Relaxed structures from a DFT study of these cases:
- bis(acetylacetonato)dicarbonylruthenium adsorbed on a full inhibitor layer of (dimethylamino)trimethylsilane (bound by SiMe3(NMe2) + H* → SiC3H9* + C2H7N; 2.8 per nm²) on amorphous SiO2 with 4.1 OH per nm²
- the reaction Ru(acac)2(CO)2 → Ru(acac)2(CO)* + CO (Ru(acac)2(CO)2 = bis(acetylacetonato)dicarbonylruthenium) at a full inhibitor layer of (dimethylamino)trimethylsilane (bound by SiMe3(NMe2) + H* → SiC3H9* + C2H7N; 2.8 per nm²) on amorphous SiO2 with 4.1 OH per nm²
- the reaction O-[C3H9Si]* + Ru(acac)2(CO)2 → O-Ru(acac)(CO)2* + [C3H9Si]acac (Ru(acac)2(CO)2 = bis(acetylacetonato)dicarbonylruthenium) at a full inhibitor layer of (dimethylamino)trimethylsilane (bound by SiMe3(NMe2) + H* → SiC3H9* + C2H7N; 2.8 per nm²) on amorphous SiO2 with 4.1 OH per nm²
- the reaction O-H* + Ru(acac)2(CO)2 → O-Ru(acac)(CO)2* + Hacac (Ru(acac)2(CO)2 = bis(acetylacetonato)dicarbonylruthenium) at a full inhibitor layer of (dimethylamino)trimethylsilane (bound by SiMe3(NMe2) + H* → SiC3H9* + C2H7N; 2.8 per nm²) on amorphous SiO2 with 4.1 OH per nm²
- bis(acetylacetonato)dicarbonylruthenium adsorbed on a full inhibitor layer of (dimethylamino)trimethylsilane (bound by SiMe3(NMe2) + H* → SiC3H9* + C2H7N; 2.8 per nm²), less one molecule per cell, on amorphous SiO2 with 4.1 OH per nm²
- the reaction O-H* + Ru(acac)2(CO)2 → O-Ru(acac)(CO)2* + Hacac (Ru(acac)2(CO)2 = bis(acetylacetonato)dicarbonylruthenium) at a full inhibitor layer of (dimethylamino)trimethylsilane (bound by SiMe3(NMe2) + H* → SiC3H9* + C2H7N; 2.8 per nm²), less one molecule per cell, on amorphous SiO2 with 4.1 OH per nm²
- the reaction Ru(acac)2(CO)2 → Ru(acac)2(CO)* + CO (Ru(acac)2(CO)2 = bis(acetylacetonato)dicarbonylruthenium) at a full inhibitor layer of (dimethylamino)trimethylsilane (bound by SiMe3(NMe2) + H* → SiC3H9* + C2H7N; 2.8 per nm²), less one molecule per cell, on amorphous SiO2 with 4.1 OH per nm²
- the reaction O-[C3H9Si]* + Ru(acac)2(CO)2 → O-Ru(acac)(CO)2* + [C3H9Si]acac (Ru(acac)2(CO)2 = bis(acetylacetonato)dicarbonylruthenium) at a full inhibitor layer of (dimethylamino)trimethylsilane (bound by SiMe3(NMe2) + H* → SiC3H9* + C2H7N; 2.8 per nm²), less one molecule per cell, on amorphous SiO2 with 4.1 OH per nm²

They can include metastable forms and reference structures, such as a clean host or a free molecule. Learned potentials proposed many of the starting structures, and made any amorphous part.

A slab (C24H58O66RuSi33), relaxed in r2SCAN+rVV10 with the first 34 atoms held:
182
Lattice="12.0481 0 0 -0.1842 12.0409 0 0 0 32.5" pbc="T T F"
H 6.495 8.504 6
H 1.397 2.37 6.221
H 5.891 4.253 6.189
H 11.44 11.547 6.236
O 0.269 11.591 6.618
O 0.771 2.226 6.933
O 8.161 3.645 7.092
H 10.633 4.226 7.212
Si 6.606 3.958 7.436
Si 6.571 8.685 7.449
Si 0.771 0.764 7.654
O 7.192 10.182 7.744
H 2.94 4.14 7.884
Si 9.444 3.98 8.027
O 5.941 2.668 8.148
O 7.549 7.546 8.092
O 5.076 8.57 8.086
O 2.237 0.405 8.21
O 6.488 5.182 8.481
O 9.145 0.083 8.704
O 11.695 0.874 8.784
O 9.067 5.368 8.81
O 3.884 10.753 8.875
O 9.703 2.679 8.951
Si 7.654 6.183 8.968
Si 7.948 10.878 9.001
Si 3.326 0.06 9.347
Si 10.2 1.178 9.301
Si 4.285 9.267 9.312
O 8.806 9.659 9.647
O 2.968 8.441 9.835
O 6.863 11.426 10.101
O 5.329 9.28 10.562
O 2.308 11.819 10.685
Si 3.032 4.312 9.336
O 3.025 5.905 9.489
O 4.469 1.165 9.661
Si 5.366 2.509 9.654
O 4.398 3.746 9.996
O 1.819 3.631 10.166
O 7.356 6.416 10.556
Si 2.834 7.035 10.6
O 6.6 2.604 10.713
O 10.36 1.077 10.902
Si 9.166 9.472 11.233
O 1.39 6.796 11.314
O 10.627 10.059 11.526
O 11.769 3.261 11.563
O 4.106 7.059 11.618
Si 1.334 3.347 11.685
Si 7.1 11.494 11.7
O 9.12 3.169 11.766
O 9.008 7.955 11.758
Si 10.522 2.317 11.931
Si 7.662 2.43 11.913
Si 4.968 8.417 11.928
Si 7.663 7.073 12.013
Si 1.973 0.323 12.105
O 7.989 0.858 12.052
O 8.115 10.329 12.099
O 2.001 1.954 12.206
O 0.26 11.925 12.308
O 6.399 7.973 12.508
O 1.704 4.607 12.672
O 5.805 11.384 12.653
Si 1.16 6.15 12.799
Si 11.376 10.707 12.803
O 4.021 9.289 12.9
O 7.887 6.03 13.228
O 2.697 11.616 13.205
O 0.307 9.508 13.285
O 10.755 1.848 13.448
O 7.127 2.889 13.354
H 9.401 3.993 13.545
O 11.728 6.119 13.475
H 4.77 3.308 13.623
O 1.916 7.254 13.743
Si 3.354 10.334 13.941
O 10.337 11.339 13.898
H 4.012 1.845 14.262
Si 1.136 8.583 14.323
Si 5.903 11.412 14.295
H 3.229 3.412 14.433
C 4.19 2.901 14.455
O 9.347 4.259 14.471
Si 10.255 0.787 14.574
Si 8.625 5.701 14.648
O 6.233 0.884 14.776
Si 7.327 2.064 14.754
O 7.078 10.483 14.829
O 8.741 1.288 14.922
O 9.701 6.875 14.939
O 2.303 9.539 14.893
O 4.491 10.913 14.905
Si 11.295 6.618 15.001
H 1.436 11.941 15.133
H 6.281 7.675 15.155
O 0.016 8.021 15.336
H 4.451 5.569 15.605
H 2.072 1.463 15.791
H 2.11 4.09 15.784
O 6.76 3.092 15.877
O 11.058 0.845 15.955
H 7.348 4.638 16.04
O 7.702 5.567 16.003
H 4.954 8.521 15.952
C 1.779 0.45 16.06
Si 5.06 3.233 16.078
C 5.997 8.211 16.062
H 9.41 8.969 16.116
O 11.67 5.585 16.152
Si 7.041 9.721 16.323
H 0.749 3.16 16.379
C 4.696 5.003 16.508
H 2.467 7.027 16.607
H 2.426 12.012 16.578
C 1.554 3.832 16.683
H 9.21 10.611 16.726
C 8.815 9.592 16.781
H 11.731 9.902 16.773
H 6.056 7.521 16.897
Si 0.197 0.341 17.012
H 4.731 0.981 16.953
H 5.506 5.513 17.014
H 3.829 5.049 17.165
H 6.48 11.916 17.273
C 4.678 1.976 17.394
H 2.213 3.302 17.365
Si 0.751 5.354 17.354
H 9.399 1.428 17.502
C 1.883 6.827 17.507
C 11.848 10.626 17.579
H 5.167 10.794 17.614
C 6.253 10.887 17.555
H 1.295 7.716 17.747
H 3.692 2.079 17.845
H 8.941 9.242 17.803
O 8.867 3.86 17.92
C 9.659 6.711 18.074
O 10.581 7.414 18.053
H 0.709 10.358 18.129
H 7.797 1.373 18.225
H 5.425 2.045 18.186
H 11.783 2.416 18.328
Ru 8.164 5.722 18.333
H 2.594 6.665 18.324
H 11.005 10.496 18.258
C 8.852 1.58 18.43
C 0.141 1.426 18.529
H 6.673 10.728 18.549
H 1.149 1.558 18.933
C 8.927 3.009 18.863
O 6.502 4.56 18.887
O 7.147 7.432 18.909
H 11.113 4.494 18.977
C 0.021 5.013 19.033
H 9.191 0.885 19.196
H 11.581 0.969 19.313
H 3.897 3.718 19.479
H 5.098 9.242 19.5
H 0.711 4.369 19.587
H 11.923 5.928 19.609
C 5.614 4.966 19.704
C 6.162 7.408 19.713
C 5.433 6.283 20.125
C 9.012 3.299 20.236
C 4.669 3.919 20.227
C 5.727 8.746 20.242
O 8.551 5.646 20.294
H 5.207 2.986 20.399
H 6.598 9.378 20.413
O 9.399 9.079 20.626
H 4.631 6.463 20.828
H 9.186 2.456 20.891
C 8.881 4.543 20.851
C 10.121 8.303 21.008
H 4.179 4.241 21.144
H 5.153 8.644 21.161
C 9.111 4.67 22.329
H 9.989 5.299 22.495
H 9.27 3.705 22.803
H 8.261 5.175 22.79

A slab (C23H58O65RuSi33), relaxed in r2SCAN+rVV10 with the first 34 atoms held:
180
Lattice="12.0481 0 0 -0.1842 12.0409 0 0 0 32.5" pbc="T T F"
H 6.495 8.504 6
H 1.397 2.37 6.221
H 5.891 4.253 6.189
H 11.44 11.547 6.236
O 0.269 11.591 6.618
O 0.771 2.226 6.933
O 8.161 3.645 7.092
H 10.633 4.226 7.212
Si 6.606 3.958 7.436
Si 6.571 8.685 7.449
Si 0.771 0.764 7.654
O 7.192 10.182 7.744
H 2.94 4.14 7.884
Si 9.444 3.98 8.027
O 5.941 2.668 8.148
O 7.549 7.546 8.092
O 5.076 8.57 8.086
O 2.237 0.405 8.21
O 6.488 5.182 8.481
O 9.145 0.083 8.704
O 11.695 0.874 8.784
O 9.067 5.368 8.81
O 3.884 10.753 8.875
O 9.703 2.679 8.951
Si 7.654 6.183 8.968
Si 7.948 10.878 9.001
Si 3.326 0.06 9.347
Si 10.2 1.178 9.301
Si 4.285 9.267 9.312
O 8.806 9.659 9.647
O 2.968 8.441 9.835
O 6.863 11.426 10.101
O 5.329 9.28 10.562
O 2.308 11.819 10.685
Si 3.033 4.313 9.336
O 3.025 5.906 9.491
O 4.469 1.165 9.661
Si 5.367 2.508 9.654
O 4.399 3.746 9.996
O 1.82 3.632 10.165
O 7.354 6.418 10.555
Si 2.833 7.035 10.602
O 6.601 2.603 10.711
O 10.364 1.082 10.902
Si 9.168 9.471 11.233
O 1.39 6.796 11.319
O 10.629 10.059 11.525
O 11.77 3.269 11.562
O 4.105 7.06 11.62
Si 1.335 3.349 11.685
Si 7.104 11.494 11.7
O 9.119 3.172 11.77
O 9.008 7.953 11.757
Si 10.524 2.323 11.93
Si 7.663 2.428 11.912
Si 4.967 8.418 11.928
O 7.995 0.857 12.047
Si 7.661 7.074 12.012
Si 1.975 0.325 12.106
O 8.118 10.329 12.099
O 2 1.955 12.205
O 0.263 11.926 12.307
O 6.399 7.975 12.509
O 1.709 4.607 12.674
O 5.813 11.384 12.661
Si 1.163 6.149 12.805
Si 11.379 10.708 12.8
O 4.022 9.292 12.898
O 7.879 6.029 13.226
O 2.702 11.618 13.205
O 0.31 9.508 13.283
O 10.764 1.853 13.446
O 7.121 2.879 13.352
O 11.735 6.112 13.489
H 4.716 3.324 13.606
H 9.398 4 13.559
O 1.92 7.256 13.745
Si 3.358 10.337 13.941
O 10.34 11.342 13.896
H 4.078 1.797 14.232
Si 1.14 8.586 14.322
Si 5.913 11.403 14.303
C 4.189 2.858 14.443
H 3.194 3.299 14.46
O 9.338 4.272 14.484
Si 10.264 0.791 14.57
Si 8.62 5.717 14.648
O 6.254 0.87 14.795
Si 7.333 2.063 14.756
O 7.08 10.463 14.836
O 8.752 1.296 14.921
O 9.693 6.901 14.914
O 2.306 9.542 14.892
O 4.496 10.911 14.907
Si 11.284 6.632 15.002
H 6.269 7.663 15.218
H 1.452 11.872 15.16
O 0.017 8.028 15.335
H 4.53 5.565 15.456
H 2.013 4.153 15.65
H 2.038 1.454 15.689
O 11.067 0.847 15.95
O 6.764 3.097 15.871
C 1.786 0.456 16.039
Si 5.064 3.241 16.05
O 7.708 5.604 16.014
H 4.956 8.538 16.006
H 7.361 4.677 16.07
C 5.997 8.219 16.116
H 9.414 8.959 16.143
O 11.614 5.615 16.181
H 0.696 3.183 16.281
Si 7.051 9.726 16.344
C 4.688 5.025 16.394
H 2.641 0.046 16.579
C 1.511 3.848 16.569
H 2.445 7.036 16.593
H 9.229 10.617 16.71
C 8.828 9.602 16.795
H 11.736 9.916 16.785
Si 0.213 0.354 17.004
H 4.774 1.025 17.023
H 3.764 5.094 16.965
H 5.453 5.545 16.957
H 6.052 7.542 16.964
H 2.214 3.293 17.184
Si 0.737 5.344 17.331
H 6.477 11.934 17.272
C 4.682 2.037 17.415
H 9.434 1.495 17.51
C 1.874 6.814 17.497
C 11.871 10.645 17.584
H 5.176 10.801 17.626
C 6.261 10.906 17.563
H 3.684 2.132 17.84
H 1.288 7.696 17.763
H 8.958 9.276 17.825
O 8.82 3.921 17.935
H 7.792 1.431 18.127
C 9.687 6.746 18.146
H 0.74 10.376 18.12
H 5.409 2.167 18.219
O 10.612 7.445 18.159
H 11.818 2.45 18.278
H 2.597 6.637 18.3
H 11.04 10.523 18.28
C 8.83 1.634 18.404
Ru 8.16 5.792 18.362
C 0.155 1.459 18.506
H 6.685 10.761 18.557
H 1.158 1.581 18.926
C 8.882 3.057 18.864
O 6.437 4.702 18.869
H 11.14 4.462 18.995
C 0.055 4.971 19.024
O 7.233 7.543 18.973
H 9.122 0.927 19.179
H 3.807 3.973 19.21
H 11.573 1.027 19.286
H 0.758 4.317 19.549
C 5.527 5.152 19.639
H -0.065 5.882 19.61
H 5.228 9.431 19.74
C 6.243 7.549 19.77
C 4.47 4.168 20.056
C 5.422 6.463 20.104
C 8.953 3.326 20.242
H 4.929 3.218 20.329
O 8.518 5.678 20.325
C 5.912 8.879 20.389
H 6.819 9.47 20.504
H 4.608 6.672 20.784
H 9.117 2.474 20.888
H 3.87 4.544 20.882
C 8.821 4.564 20.872
H 5.428 8.751 21.355
C 9.024 4.668 22.356
H 9.919 5.262 22.552
H 9.138 3.693 22.823
H 8.181 5.199 22.802

A slab (C21H50O66RuSi32), relaxed in r2SCAN+rVV10 with the first 34 atoms held:
170
Lattice="12.0481 0 0 -0.1842 12.0409 0 0 0 30" pbc="T T F"
H 6.495 8.504 6
H 1.397 2.37 6.221
H 5.891 4.253 6.189
H 11.44 11.547 6.236
O 0.269 11.591 6.618
O 0.771 2.226 6.933
O 8.161 3.645 7.092
H 10.633 4.226 7.212
Si 6.606 3.958 7.436
Si 6.571 8.685 7.449
Si 0.771 0.764 7.654
O 7.192 10.182 7.744
H 2.94 4.14 7.884
Si 9.444 3.98 8.027
O 5.941 2.668 8.148
O 7.549 7.546 8.092
O 5.076 8.57 8.086
O 2.237 0.405 8.21
O 6.488 5.182 8.481
O 9.145 0.083 8.704
O 11.695 0.874 8.784
O 9.067 5.368 8.81
O 3.884 10.753 8.875
O 9.703 2.679 8.951
Si 7.654 6.183 8.968
Si 7.948 10.878 9.001
Si 3.326 0.06 9.346
Si 10.2 1.178 9.301
Si 4.285 9.267 9.312
O 8.806 9.659 9.647
O 2.968 8.441 9.835
O 6.863 11.426 10.101
O 5.329 9.28 10.562
O 2.308 11.819 10.685
Si 3.014 4.304 9.329
O 3.039 5.899 9.461
O 4.472 1.161 9.661
Si 5.359 2.514 9.66
O 4.375 3.74 9.991
O 1.796 3.623 10.154
O 7.288 6.456 10.514
Si 2.86 7.023 10.577
O 6.539 2.634 10.774
O 10.339 1.095 10.906
Si 9.217 9.472 11.205
O 1.416 6.785 11.275
O 10.703 10.009 11.459
O 11.739 3.272 11.563
O 4.138 7.043 11.591
O 9.046 3.178 11.749
Si 1.306 3.332 11.674
O 9.012 7.956 11.703
Si 7.12 11.466 11.72
Si 10.455 2.365 11.919
Si 7.67 7.078 11.943
Si 4.972 8.411 11.923
Si 7.607 2.453 11.975
Si 1.999 0.307 12.127
O 7.905 0.869 12.074
O 8.212 10.361 12.088
O 1.98 1.94 12.205
O 0.308 11.852 12.351
O 6.413 7.968 12.53
O 1.706 4.589 12.652
Si 1.18 6.137 12.75
Si 11.398 10.635 12.778
O 5.928 11.199 12.79
O 3.988 9.264 12.879
O 7.977 5.943 13.041
O 11.719 6.15 13.342
O 0.238 9.398 13.326
O 2.745 11.639 13.254
O 10.698 1.855 13.423
O 7.105 2.851 13.465
O 1.944 7.219 13.711
O 10.305 11.275 13.805
Si 3.353 10.303 13.953
Si 1.136 8.508 14.336
Si 5.944 11.298 14.437
Si 10.242 0.711 14.474
H 4.4 3.378 14.647
Si 8.341 6.146 14.617
O 9.685 7.052 14.705
O 6.127 0.824 14.821
O 8.708 1.106 14.849
Si 7.306 1.918 14.795
H 5.212 4.943 14.787
Si 11.223 6.594 14.854
H 6.644 7.561 14.864
O 2.261 9.531 14.878
O 4.519 10.746 14.958
H 0.742 3.264 15.102
H 1.893 1.916 15.166
O 7.117 10.479 15.159
C 4.669 4.176 15.344
O 8.748 4.783 15.377
O 7.094 6.868 15.36
O 0.086 7.848 15.376
H 8.085 4.143 15.713
H 3.737 4.619 15.701
O 11.123 0.746 15.803
C 1.263 2.576 15.77
O 11.42 5.395 15.918
H 10.628 4.845 16.008
O 7.097 2.875 16.085
H 1.928 3.176 16.398
H 3.654 6.95 16.402
H 9.281 8.584 16.397
H 9.947 10.217 16.442
H 2.058 6.154 16.504
Si 0.076 1.596 16.811
Si 5.672 3.511 16.762
Si 7.498 10.258 16.79
C 9.206 9.551 16.891
H 4.479 1.334 17.002
C 2.734 6.857 16.985
H 2.274 7.846 17.012
H 6.273 8.13 17.215
H 1.403 11.714 17.201
H 10.216 3.093 17.288
H 5.196 9.52 17.339
H 8.47 0.519 17.368
H 6.741 5.639 17.476
H 6.719 0.387 17.563
C 6.207 9.163 17.556
C 4.728 2.178 17.65
C 7.479 11.896 17.684
C 0.985 0.333 17.832
C 11.04 2.678 17.877
H 9.474 9.415 17.943
H 3.791 2.612 18.013
C 6.262 4.789 17.964
H 11.582 3.518 18.317
H 1.936 4.676 18.258
C 3.069 6.462 18.388
H 0.101 11.749 18.393
H 1.661 0.81 18.546
H 5.273 1.806 18.52
H 5.423 5.172 18.548
H 6.312 9.153 18.645
H 10.588 2.103 18.689
H 6.975 4.348 18.665
H 7.605 11.7 18.753
C 2.574 5.26 18.908
O 3.812 7.291 19.002
H 4.652 11.341 19.035
H 1.652 2.976 19.753
H 11.86 8.072 19.92
H 3.741 0.164 20.122
C 4.298 11.411 20.067
C 2.839 4.734 20.18
H 1.757 10.774 20.178
C 2.295 3.379 20.534
H 11.784 9.748 20.509
C 2.343 9.909 20.455
C 3.732 10.078 20.466
H 3.127 2.692 20.707
C 0.135 8.756 20.709
H 5.157 11.653 20.692
O 7.082 6.535 20.783
C 1.634 8.745 20.771
O 4.615 9.21 20.761
C 5.964 6.78 20.869
Ru 4.167 7.225 21.031
O 3.523 5.272 21.108
O 2.143 7.629 21.106
H 1.737 3.448 21.469
H 11.776 8.376 21.647
C 4.369 7.31 22.878
O 4.483 7.363 24.016

A slab (C21H50O66RuSi32), relaxed in r2SCAN+rVV10 with the first 34 atoms held:
170
Lattice="12.0481 0 0 -0.1842 12.0409 0 0 0 30" pbc="T T F"
H 6.495 8.504 6
H 1.397 2.37 6.221
H 5.891 4.253 6.189
H 11.44 11.547 6.236
O 0.269 11.591 6.618
O 0.771 2.226 6.933
O 8.161 3.645 7.092
H 10.633 4.226 7.212
Si 6.606 3.958 7.436
Si 6.571 8.685 7.449
Si 0.771 0.764 7.654
O 7.192 10.182 7.744
H 2.94 4.14 7.884
Si 9.444 3.98 8.027
O 5.941 2.668 8.148
O 7.549 7.546 8.092
O 5.076 8.57 8.086
O 2.237 0.405 8.21
O 6.488 5.182 8.481
O 9.145 0.083 8.704
O 11.695 0.874 8.784
O 9.067 5.368 8.81
O 3.884 10.753 8.875
O 9.703 2.679 8.951
Si 7.654 6.183 8.968
Si 7.948 10.878 9.001
Si 3.326 0.06 9.346
Si 10.2 1.178 9.301
Si 4.285 9.267 9.312
O 8.806 9.659 9.647
O 2.968 8.441 9.835
O 6.863 11.426 10.101
O 5.329 9.28 10.562
O 2.308 11.819 10.685
Si 3.012 4.304 9.326
O 3.038 5.9 9.452
O 4.47 1.161 9.66
Si 5.354 2.516 9.655
O 4.372 3.741 9.99
O 1.793 3.619 10.145
O 7.294 6.454 10.517
Si 2.858 7.02 10.57
O 6.539 2.636 10.759
O 10.338 1.102 10.907
Si 9.215 9.481 11.21
O 1.411 6.778 11.262
O 11.735 3.283 11.549
O 10.693 10.026 11.495
O 4.139 7.036 11.583
O 9.036 3.189 11.738
Si 1.303 3.33 11.665
O 9.013 7.963 11.706
Si 7.114 11.473 11.721
Si 10.448 2.382 11.911
Si 7.676 7.079 11.945
Si 4.974 8.403 11.917
Si 7.598 2.462 11.964
Si 2.001 0.299 12.13
O 7.897 0.879 12.073
O 8.203 10.365 12.091
O 1.97 1.933 12.194
O 0.32 11.831 12.386
O 6.413 7.961 12.53
O 1.716 4.586 12.639
Si 1.181 6.132 12.739
Si 11.372 10.648 12.827
O 5.922 11.206 12.79
O 3.991 9.257 12.87
O 7.99 5.952 13.049
O 11.725 6.129 13.343
O 2.763 11.638 13.251
O 10.686 1.894 13.42
O 7.067 2.876 13.438
O 0.158 9.393 13.42
O 1.94 7.229 13.685
O 10.287 11.334 13.834
Si 3.361 10.293 13.945
Si 1.121 8.488 14.359
Si 5.938 11.318 14.437
Si 10.211 0.777 14.49
H 4.224 3.477 14.564
Si 8.35 6.145 14.627
H 5.188 4.953 14.705
O 9.711 7.022 14.735
O 6.087 0.847 14.802
O 8.668 1.171 14.839
Si 7.254 1.955 14.778
H 6.635 7.543 14.844
H 1.912 1.865 14.871
Si 11.246 6.536 14.871
O 2.26 9.52 14.858
O 4.528 10.722 14.958
H 0.769 3.199 15.121
O 7.138 10.545 15.161
C 4.572 4.243 15.262
O 8.716 4.769 15.385
O 7.109 6.886 15.366
O 0.133 7.76 15.417
C 1.373 2.442 15.626
H 3.691 4.782 15.622
H 8.026 4.158 15.721
O 11.046 0.874 15.841
H 10.585 4.766 15.938
O 11.397 5.294 15.891
H 9.495 8.892 16.026
O 6.99 2.922 16.055
H 2.117 2.974 16.221
H 1.621 11.459 16.411
H 10.085 10.497 16.451
Si 0.317 1.367 16.716
Si 5.526 3.514 16.683
C 9.379 9.713 16.732
H 4.346 1.326 16.833
Si 7.647 10.358 16.759
H 2.89 8.611 16.979
H 6.403 8.228 17.166
C 1.056 11.881 17.246
H 8.554 0.637 17.349
H 2.21 7.018 17.308
C 4.601 2.135 17.52
H 6.506 5.652 17.455
H 6.813 0.433 17.598
H 9.27 6.918 17.631
C 6.444 9.22 17.616
H 5.438 9.649 17.607
H 0.379 11.104 17.609
C 2.859 7.797 17.709
H 9.665 9.351 17.724
C 7.599 11.98 17.676
H 11.281 3.29 17.803
H 3.875 7.426 17.84
H 3.669 2.529 17.935
C 6.005 4.804 17.926
H 1.953 0.061 18.046
C 11.719 2.353 18.153
H 9.149 5.285 18.333
H 5.173 1.718 18.352
H 5.111 5.183 18.429
C 9.179 6.349 18.559
H 10.968 1.798 18.716
H 6.664 4.39 18.693
H 6.747 9.103 18.661
H 7.774 11.77 18.736
H 0.481 2.612 18.84
H 8.234 6.644 19.021
C 2.281 8.318 18.992
O 1.011 8.355 19.036
C 10.312 6.707 19.475
O 10.436 7.961 19.669
H 10.81 4.673 19.762
H 4.21 8.648 19.8
C 11.083 5.682 20.033
C 3.152 8.736 20.006
O 11.097 11.542 19.965
C 11.465 10.488 20.24
Ru -0.068 8.781 20.743
C 0.125 5.823 20.898
H 1.84 4.572 20.991
H 0.308 3.678 21.12
C 2.796 9.269 21.249
O 0.619 6.919 21.314
C 0.826 4.592 21.399
O 1.62 9.438 21.71
H 4.873 9.589 21.762
C 3.881 9.705 22.192
C 10.952 8.976 22.278
H 0.921 4.648 22.484
H 3.723 10.748 22.469
H 3.812 9.118 23.11
O 10.314 9.095 23.223

A slab (C21H50O66RuSi32), relaxed in r2SCAN+rVV10 with the first 34 atoms held:
170
Lattice="12.0481 0 0 -0.1842 12.0409 0 0 0 30" pbc="T T F"
H 6.495 8.504 6
H 1.397 2.37 6.221
H 5.891 4.253 6.189
H 11.44 11.547 6.236
O 0.269 11.591 6.618
O 0.771 2.226 6.933
O 8.161 3.645 7.092
H 10.633 4.226 7.212
Si 6.606 3.958 7.436
Si 6.571 8.685 7.449
Si 0.771 0.764 7.654
O 7.192 10.182 7.744
H 2.94 4.14 7.884
Si 9.444 3.98 8.027
O 5.941 2.668 8.148
O 7.549 7.546 8.092
O 5.076 8.57 8.086
O 2.237 0.405 8.21
O 6.488 5.182 8.481
O 9.145 0.083 8.704
O 11.695 0.874 8.784
O 9.067 5.368 8.81
O 3.884 10.753 8.875
O 9.703 2.679 8.951
Si 7.654 6.183 8.968
Si 7.948 10.878 9.001
Si 3.326 0.06 9.346
Si 10.2 1.178 9.301
Si 4.285 9.267 9.312
O 8.806 9.659 9.647
O 2.968 8.441 9.835
O 6.863 11.426 10.101
O 5.329 9.28 10.562
O 2.308 11.819 10.685
Si 3.014 4.303 9.328
O 3.04 5.899 9.456
O 4.472 1.161 9.661
Si 5.358 2.515 9.659
O 4.375 3.74 9.991
O 1.797 3.62 10.153
O 7.285 6.457 10.513
Si 2.862 7.021 10.572
O 6.54 2.636 10.768
O 10.336 1.096 10.906
Si 9.212 9.474 11.209
O 1.418 6.78 11.269
O 10.695 10.01 11.481
O 11.738 3.271 11.557
O 4.14 7.04 11.587
Si 1.305 3.327 11.672
O 9.007 7.957 11.703
Si 7.115 11.47 11.72
O 9.044 3.18 11.751
Si 10.453 2.366 11.919
Si 7.667 7.078 11.942
Si 4.972 8.409 11.922
Si 7.603 2.456 11.973
Si 1.995 0.3 12.127
O 7.902 0.873 12.071
O 8.206 10.364 12.091
O 1.977 1.935 12.206
O 0.305 11.848 12.352
O 6.411 7.967 12.531
O 1.707 4.583 12.65
Si 1.18 6.131 12.742
Si 11.393 10.638 12.798
O 5.919 11.207 12.785
O 3.986 9.259 12.878
O 7.973 5.939 13.036
O 11.716 6.149 13.323
O 2.733 11.626 13.257
O 10.699 1.863 13.423
O 0.229 9.401 13.354
O 7.087 2.856 13.457
O 1.942 7.212 13.706
O 10.317 11.291 13.835
Si 3.349 10.292 13.956
Si 1.134 8.494 14.345
Si 5.936 11.305 14.432
Si 10.234 0.734 14.487
Si 8.34 6.137 14.611
H 4.338 3.45 14.725
O 9.685 7.042 14.698
O 6.11 0.83 14.82
O 8.69 1.111 14.831
Si 7.29 1.923 14.788
Si 11.221 6.572 14.84
H 5.208 4.986 14.85
H 6.634 7.541 14.87
O 2.267 9.509 14.886
H 1.895 1.876 15.04
O 4.515 10.743 14.957
O 7.116 10.49 15.147
H 0.831 3.269 15.313
C 4.659 4.232 15.419
O 8.75 4.77 15.361
O 7.097 6.856 15.363
O 0.089 7.814 15.38
H 8.089 4.132 15.707
O 11.073 0.822 15.836
C 1.372 2.456 15.805
H 3.757 4.705 15.815
H 10.588 4.811 15.933
O 11.397 5.346 15.879
O 7.09 2.882 16.077
H 9.297 8.615 16.325
H 2.135 2.911 16.442
H 3.26 7.032 16.524
H 9.951 10.247 16.46
H 1.401 11.359 16.709
Si 0.23 1.393 16.814
Si 5.693 3.528 16.795
H 1.848 5.966 16.799
Si 7.5 10.259 16.775
C 9.21 9.554 16.866
H 4.498 1.354 17.035
C 2.46 6.762 17.218
H 6.294 8.121 17.224
H 1.839 7.652 17.349
H 5.199 9.502 17.293
H 8.466 0.519 17.361
H 6.821 5.623 17.5
C 6.209 9.161 17.538
C 0.946 11.958 17.503
H 6.717 0.377 17.562
C 4.767 2.186 17.69
C 7.48 11.891 17.678
H 10.927 3.236 17.78
H 9.465 9.367 17.914
C 6.327 4.786 17.994
H 3.845 2.614 18.093
H 0.275 11.306 18.067
H 1.936 0.23 18.174
C 11.456 2.364 18.173
H 5.341 1.798 18.534
C 3.049 6.405 18.547
H 2.067 4.526 18.579
H 5.501 5.191 18.582
H 6.293 9.185 18.627
H 10.729 1.745 18.706
H 7.035 4.329 18.69
H 7.611 11.691 18.746
H 0.131 2.73 18.906
O 3.809 7.295 19.045
H 4.476 11.384 18.983
C 2.735 5.172 19.134
C 4.174 11.463 20.031
H 3.56 0.157 20.11
H 2.232 2.783 20.059
C 3.217 4.688 20.357
O 7.362 6.836 20.407
C 3.75 10.103 20.508
H 1.714 10.673 20.529
C 6.243 6.978 20.617
H -0.078 7.844 20.579
H 5.046 11.798 20.595
O 4.719 9.294 20.67
C 2.389 9.848 20.707
C 2.84 3.302 20.797
H 3.747 2.726 20.991
Ru 4.452 7.289 21.006
C 1.812 8.642 21.122
O 3.974 5.295 21.18
H 11.883 9.521 21.164
C 0.324 8.56 21.3
O 2.434 7.559 21.364
H 2.292 3.364 21.739
H 0.099 8.17 22.294
C 4.896 7.419 22.805
O 5.163 7.494 23.918
